Relaxed structures from a DFT study of these cases:
- I in place of one Si atom in the top plane of the Ni/Si-terminated NiSi(010) surface; axes b < a < c
- I in place of one Si atom 3.3 Å below the Ni/Si-terminated NiSi(010) surface; axes b < a < c
- I in place of one Si atom 5.0 Å below the Ni/Si-terminated NiSi(010) surface; axes b < a < c

They can include metastable forms, forms that only their symmetry keeps from distorting, and reference structures, such as a clean host or a free molecule. Many lattices were held, and may come from another functional. Learned potentials proposed many of the starting structures, and made any amorphous part.

A slab (1 I, 28 Ni and 27 Si atoms), relaxed in rev-vdW-DF2 with the first 16 atoms held:
56
Lattice="7.6088 0 0 -0.6272 7.5829 0 0 0 23.6" pbc="T T F"
Ni 6.301 1.15 5.5
Ni 0.941 2.583 5.5
Si 3.208 2.787 5.5
Si 6.317 3.427 5.5
Ni 2.183 4.942 5.5
Ni 4.431 6.374 5.5
Si 6.699 6.578 5.5
Si 2.199 7.218 5.5
Si 4.782 0.365 7.181
Si 0.283 1.005 7.181
Ni 2.55 1.209 7.181
Ni 4.799 2.641 7.181
Si 0.664 4.156 7.181
Si 3.774 4.796 7.181
Ni 6.041 5 7.181
Ni 0.681 6.433 7.181
Si 3.195 2.79 8.833
Si 6.322 3.415 8.834
Si 6.69 6.582 8.838
Si 2.203 7.199 8.829
Ni 6.294 1.141 8.872
Ni 0.929 2.574 8.875
Ni 2.171 4.927 8.874
Ni 4.425 6.359 8.868
Si 4.759 0.366 10.51
Si 0.29 0.989 10.527
Ni 2.554 1.205 10.503
Ni 4.795 2.641 10.514
Si 0.65 4.159 10.537
Si 3.784 4.764 10.517
Ni 6.051 4.999 10.513
Ni 0.684 6.44 10.522
Ni 4.433 6.363 12.143
Ni 6.287 1.141 12.161
Ni 0.918 2.573 12.198
Si 3.182 2.769 12.199
Si 6.317 3.415 12.184
Ni 2.201 4.918 12.169
Si 6.697 6.6 12.205
Si 2.207 7.199 12.182
Ni 4.793 2.607 13.807
Ni 6.053 5.017 13.773
Ni 0.704 6.464 13.802
Si 4.785 0.326 13.861
Si 0.244 0.936 13.894
Ni 2.54 1.164 13.86
Si 0.633 4.212 13.864
Si 3.822 4.815 13.873
Ni 0.886 2.551 15.341
Ni 6.208 1.212 15.424
Si 3.159 2.835 15.431
Si 6.35 3.463 15.429
Ni 2.178 4.886 15.36
Si 2.251 7.114 15.425
Ni 4.399 6.386 15.488
I 6.057 7.137 17.244

A slab (1 I, 28 Ni and 27 Si atoms), relaxed in rev-vdW-DF2 with the first 16 atoms held:
56
Lattice="7.6088 0 0 -0.6272 7.5829 0 0 0 23.6" pbc="T T F"
Ni 6.301 1.15 5.5
Ni 0.941 2.583 5.5
Si 3.208 2.787 5.5
Si 6.317 3.427 5.5
Ni 2.183 4.942 5.5
Ni 4.431 6.374 5.5
Si 6.699 6.578 5.5
Si 2.199 7.218 5.5
Si 4.782 0.365 7.181
Si 0.283 1.005 7.181
Ni 2.55 1.209 7.181
Ni 4.799 2.641 7.181
Si 0.664 4.156 7.181
Si 3.774 4.796 7.181
Ni 6.041 5 7.181
Ni 0.681 6.433 7.181
Si 3.186 2.787 8.828
Si 6.327 3.416 8.833
Si 6.687 6.587 8.836
Si 2.204 7.211 8.838
Ni 6.293 1.142 8.864
Ni 0.928 2.569 8.866
Ni 2.17 4.93 8.881
Ni 4.423 6.366 8.871
Si 4.767 0.373 10.517
Si 0.288 1.001 10.534
Ni 2.552 1.215 10.531
Ni 4.79 2.644 10.497
Si 0.646 4.13 10.547
Si 3.794 4.769 10.511
Ni 6.056 4.997 10.516
Ni 0.681 6.432 10.503
Ni 2.187 4.926 12.124
Ni 4.44 6.37 12.148
Ni 6.285 1.137 12.174
Si 3.18 2.79 12.206
Si 6.303 3.397 12.173
Si 6.714 6.599 12.195
Si 2.215 7.198 12.174
Ni 0.897 2.561 12.266
Ni 6.036 5.004 13.742
Ni 2.544 1.173 13.84
Si 3.773 4.828 13.843
Ni 0.737 6.454 13.797
Si 4.794 0.372 13.861
Si 0.228 0.839 13.949
Ni 4.774 2.669 13.855
Si 0.626 4.23 13.859
Ni 0.903 2.527 15.268
Ni 6.215 1.15 15.428
Si 3.136 2.834 15.438
Si 6.404 3.377 15.416
Ni 2.154 4.886 15.372
Ni 4.429 6.402 15.432
Si 2.299 7.126 15.423
I 5.924 5.303 17.155

A slab (1 I, 28 Ni and 27 Si atoms), relaxed in rev-vdW-DF2 with the first 16 atoms held:
56
Lattice="7.6088 0 0 -0.6272 7.5829 0 0 0 23.6" pbc="T T F"
Ni 6.301 1.15 5.5
Ni 0.941 2.583 5.5
Si 3.208 2.787 5.5
Si 6.317 3.427 5.5
Ni 2.183 4.942 5.5
Ni 4.431 6.374 5.5
Si 6.699 6.578 5.5
Si 2.199 7.218 5.5
Si 4.782 0.365 7.181
Si 0.283 1.005 7.181
Ni 2.55 1.209 7.181
Ni 4.799 2.641 7.181
Si 0.664 4.156 7.181
Si 3.774 4.796 7.181
Ni 6.041 5 7.181
Ni 0.681 6.433 7.181
Si 3.19 2.787 8.831
Si 6.323 3.413 8.835
Si 6.689 6.582 8.836
Si 2.2 7.207 8.838
Ni 6.293 1.14 8.868
Ni 0.928 2.572 8.87
Ni 2.169 4.93 8.871
Ni 4.423 6.364 8.876
Si 4.761 0.379 10.512
Si 0.287 0.991 10.531
Ni 2.553 1.214 10.52
Ni 4.792 2.646 10.514
Si 0.639 4.153 10.534
Si 3.775 4.765 10.514
Ni 6.045 4.99 10.513
Ni 0.682 6.439 10.512
Ni 4.435 6.363 12.122
Ni 6.288 1.122 12.192
Ni 0.9 2.578 12.199
Si 3.171 2.788 12.194
Si 6.295 3.393 12.196
Ni 2.18 4.935 12.155
Si 6.696 6.588 12.178
Si 2.234 7.223 12.201
Ni 2.573 1.224 13.826
Ni 6.012 5.001 13.788
Ni 0.718 6.441 13.751
Si 4.752 0.319 13.882
Si 0.297 0.932 13.913
Ni 4.751 2.622 13.85
Si 0.64 4.2 13.865
Si 3.763 4.842 13.858
Ni 0.871 2.563 15.349
Si 3.082 2.891 15.405
Si 6.348 3.356 15.426
Ni 2.168 4.971 15.387
Ni 4.577 6.287 15.426
Ni 6.274 1.03 15.491
Si 6.875 6.509 15.497
I 4.523 0.09 17.378

A slab (1 I, 28 Ni and 27 Si atoms), relaxed in rev-vdW-DF2 with the first 16 atoms held:
56
Lattice="7.6088 0 0 -0.6272 7.5829 0 0 0 23.6" pbc="T T F"
Ni 6.301 1.15 5.5
Ni 0.941 2.583 5.5
Si 3.208 2.787 5.5
Si 6.317 3.427 5.5
Ni 2.183 4.942 5.5
Ni 4.431 6.374 5.5
Si 6.699 6.578 5.5
Si 2.199 7.218 5.5
Si 4.782 0.365 7.181
Si 0.283 1.005 7.181
Ni 2.55 1.209 7.181
Ni 4.799 2.641 7.181
Si 0.664 4.156 7.181
Si 3.774 4.796 7.181
Ni 6.041 5 7.181
Ni 0.681 6.433 7.181
Si 3.191 2.79 8.827
Si 6.322 3.408 8.829
Si 2.196 7.209 8.845
Ni 6.291 1.132 8.879
Ni 0.931 2.579 8.866
Ni 2.172 4.938 8.871
Ni 4.424 6.359 8.869
Si 6.702 6.579 8.852
Si 4.721 0.338 10.53
Si 0.305 1 10.514
Ni 2.562 1.216 10.518
Ni 4.778 2.628 10.5
Si 0.646 4.191 10.516
Si 3.783 4.749 10.515
Ni 6.056 4.993 10.488
Ni 0.697 6.471 10.574
Ni 6.25 1.139 12.06
Ni 0.97 2.621 12.133
Ni 4.406 6.309 12.118
Si 6.315 3.38 12.155
Ni 2.188 4.954 12.16
Si 6.645 6.603 12.198
Si 3.255 2.699 12.287
Si 2.292 7.264 12.328
Si 0.165 1.109 13.711
Ni 6.08 4.977 13.744
Si 3.793 4.826 13.771
Ni 0.631 6.494 13.845
Ni 2.461 1.209 13.922
Si 0.703 4.182 13.873
Ni 4.857 2.638 13.952
Si 6.013 6.542 15.349
Ni 2.203 4.95 15.398
Ni 0.989 2.527 15.498
Si 3.196 2.853 15.453
Ni 6.554 1.153 15.567
Si 6.519 3.424 15.567
Si 1.203 0.192 15.816
Ni 4.725 4.686 15.86
I 3.275 5.944 17.525

A slab (1 I, 28 Ni and 27 Si atoms), relaxed in rev-vdW-DF2 with the first 16 atoms held:
56
Lattice="7.6088 0 0 -0.6272 7.5829 0 0 0 23.6" pbc="T T F"
Ni 6.301 1.15 5.5
Ni 0.941 2.583 5.5
Si 3.208 2.787 5.5
Si 6.317 3.427 5.5
Ni 2.183 4.942 5.5
Ni 4.431 6.374 5.5
Si 6.699 6.578 5.5
Si 2.199 7.218 5.5
Si 4.782 0.365 7.181
Si 0.283 1.005 7.181
Ni 2.55 1.209 7.181
Ni 4.799 2.641 7.181
Si 0.664 4.156 7.181
Si 3.774 4.796 7.181
Ni 6.041 5 7.181
Ni 0.681 6.433 7.181
Si 3.197 2.786 8.84
Si 6.325 3.433 8.843
Ni 4.44 6.367 8.848
Si 2.209 7.175 8.822
Ni 6.3 1.137 8.864
Ni 0.92 2.572 8.902
Ni 2.157 4.915 8.898
Si 6.707 6.572 8.859
Ni 2.542 1.116 10.464
Ni 4.865 2.652 10.465
Si 3.77 4.911 10.524
Si 4.816 0.331 10.554
Si 0.239 0.972 10.561
Si 0.6 4.171 10.566
Ni 6.028 5.015 10.573
Ni 0.669 6.439 10.585
Ni 0.75 2.592 12.24
Ni 6.287 1.122 12.291
I 3.17 2.68 12.336
Si 6.259 3.442 12.303
Ni 2.168 4.982 12.273
Ni 4.421 6.374 12.291
Si 6.698 6.571 12.298
Si 2.193 7.206 12.324
Si 0.284 0.991 14.022
Si 0.602 4.17 13.991
Ni 6.03 5.004 13.995
Ni 0.669 6.436 13.978
Si 4.875 0.317 14.09
Si 3.779 4.958 14.114
Ni 2.604 1.08 14.212
Ni 4.871 2.655 14.202
Ni 0.926 2.567 15.544
Ni 6.354 1.1 15.641
Ni 2.106 4.886 15.576
Si 6.424 3.442 15.74
Ni 4.465 6.363 15.724
Si 6.741 6.601 15.724
Si 3.178 2.877 15.76
Si 2.286 7.116 15.801

A slab (1 I, 28 Ni and 27 Si atoms), relaxed in rev-vdW-DF2 with the first 16 atoms held:
56
Lattice="7.6088 0 0 -0.6272 7.5829 0 0 0 23.6" pbc="T T F"
Ni 6.301 1.15 5.5
Ni 0.941 2.583 5.5
Si 3.208 2.787 5.5
Si 6.317 3.427 5.5
Ni 2.183 4.942 5.5
Ni 4.431 6.374 5.5
Si 6.699 6.578 5.5
Si 2.199 7.218 5.5
Si 4.782 0.365 7.181
Si 0.283 1.005 7.181
Ni 2.55 1.209 7.181
Ni 4.799 2.641 7.181
Si 0.664 4.156 7.181
Si 3.774 4.796 7.181
Ni 6.041 5 7.181
Ni 0.681 6.433 7.181
Ni 0.929 2.504 8.815
Si 6.179 3.418 8.836
Ni 2.248 4.962 8.82
Ni 6.277 1.16 8.915
Si 3.23 2.745 8.878
Ni 4.413 6.386 8.923
Si 6.67 6.623 8.866
Si 2.2 7.26 8.88
Si 4.77 0.366 10.623
Si 0.24 1.031 10.626
Ni 2.559 1.219 10.633
Ni 4.783 2.66 10.63
Si 3.77 4.814 10.637
Ni 5.983 5.017 10.626
Ni 0.644 6.608 10.607
I 0.725 4.191 10.652
Ni 6.274 1.157 12.334
Ni 4.42 6.386 12.32
Si 3.24 2.732 12.404
Si 6.148 3.402 12.434
Si 6.677 6.633 12.357
Si 2.203 7.252 12.37
Ni 0.935 2.484 12.465
Ni 2.274 4.95 12.478
Ni 6.073 5.011 14.036
Ni 0.666 6.445 14.035
Si 4.803 0.352 14.07
Si 0.266 0.988 14.09
Ni 2.562 1.176 14.093
Ni 4.774 2.628 14.14
Si 0.661 4.152 14.095
Si 3.825 4.804 14.12
Ni 6.283 1.115 15.647
Ni 0.898 2.548 15.641
Ni 2.16 4.922 15.624
Ni 4.424 6.363 15.648
Si 3.136 2.849 15.738
Si 6.38 3.414 15.738
Si 6.688 6.627 15.741
Si 2.27 7.178 15.727
